Relaxed surfaces of Bi2Te2S (R-3m)

Miller indices refer to the conventional cell with roughly a = 4.3 Å, c = 30.0 Å. A slab's termination, or an adsorbate's site, needn't be the most stable one. Unless it was free, the lattice is the bulk crystal's, which may come from another functional.

A (0001) slab (4 Bi, 2 S and 4 Te atoms), relaxed in r2SCAN+rVV10:
10
Lattice="4.2751 0 0 -2.1376 3.7024 0 0 0 31.5798" pbc="T T F"
Te 0 0 7.251
Bi 2.138 1.234 9.011
S 0 2.468 10.739
Bi 0 0 12.459
Te 2.138 1.234 14.228
Te 0 2.468 17.352
Bi 0 0 19.12
S 2.138 1.234 20.841
Bi 0 2.468 22.569
Te 0 0 24.329

A (0001) slab (6 Bi, 3 S and 6 Te atoms), relaxed in r2SCAN+rVV10 with the first 5 atoms held:
15
Lattice="4.2751 0 0 -2.1376 3.7024 0 0 0 41.6339" pbc="T T F"
Te 0 2.468 17.284
Bi 0 0 19.081
S 2.138 1.234 20.817
Bi 0 2.468 22.553
Te 0 0 24.35
Te 0 0 7.251
Bi 2.138 1.234 9.011
S 0 2.468 10.739
Bi 0 0 12.459
Te 2.138 1.234 14.228
Te 2.138 1.234 27.406
Bi 0 2.468 29.175
S 0 0 30.895
Bi 2.138 1.234 32.623
Te 0 2.468 34.383
